Relaxed structures: R-3m YOF(0001) on P-3m1 Sm2O2S(0001)

1 cell of YOF(0001) on 1 of Sm2O2S(0001), with [11-20] along [11-20]; the film is strained by +2.8% and +2.8% in the plane and −2.4% along its normal. The learned potential PET-MAD placed the film on the substrate, for up to three pairs of terminations. DFT then relaxed up to 6 Å on each side of the interface, with the rest of the substrate held and the rest of the film rigid, and the same atoms of each slab alone.

The interface (6 F, 12 O, 3 S, 6 Sm and 6 Y atoms), relaxed in r2SCAN+rVV10:
33
Lattice="3.8919 0 0 -1.946 3.3705 0 0 0 50.4" pbc="T T F"
O -0.001 2.246 6.905
Sm 1.945 1.122 7.46
S 3.889 0.001 9.31
Sm -0.004 2.245 11.156
O 1.946 1.123 11.692
O 0 2.247 13.427
Sm 1.946 1.123 14.03
S 0 0 15.919
Sm 0 2.247 17.809
O 1.946 1.123 18.412
O 0 2.247 20.147
Sm 1.946 1.123 20.747
S 0 0 22.624
Sm -0.001 2.247 24.508
O 1.946 1.123 25.16
F -0.001 2.246 26.784
Y 1.945 1.123 27.676
O 1.945 3.37 28.187
O 1.945 1.123 29.91
Y 1.945 3.37 30.426
F -0.001 2.246 31.423
F 1.944 3.37 32.792
Y -0.001 2.246 33.792
O 1.945 1.122 34.313
O -0.002 2.246 36.03
Y 1.945 1.123 36.55
F 1.945 3.369 37.551
F 1.944 1.123 38.918
Y 3.889 0 39.929
O -0.001 2.246 40.459
O 1.946 3.369 42.138
Y -0.002 2.244 42.674
F 1.947 1.126 43.675

The strained slab of R-3m YOF(0001) alone (6 F, 6 O and 6 Y atoms), relaxed in r2SCAN+rVV10:
18
Lattice="3.8919 0 0 -1.946 3.3705 0 0 0 30.24" pbc="T T F"
F 0 2.246 6.629
Y 1.945 1.122 7.631
O 1.945 3.369 8.161
O 1.945 1.123 9.841
Y 1.945 3.37 10.369
F -0.002 2.247 11.372
F 1.944 3.37 12.749
Y -0.001 2.247 13.749
O 1.944 1.123 14.27
O -0.002 2.246 15.987
Y 1.944 1.123 16.507
F 1.944 3.37 17.509
F 1.944 1.123 18.875
Y 3.889 0 19.887
O -0.001 2.246 20.416
O 1.945 3.37 22.095
Y -0.002 2.245 22.631
F 1.947 1.127 23.632
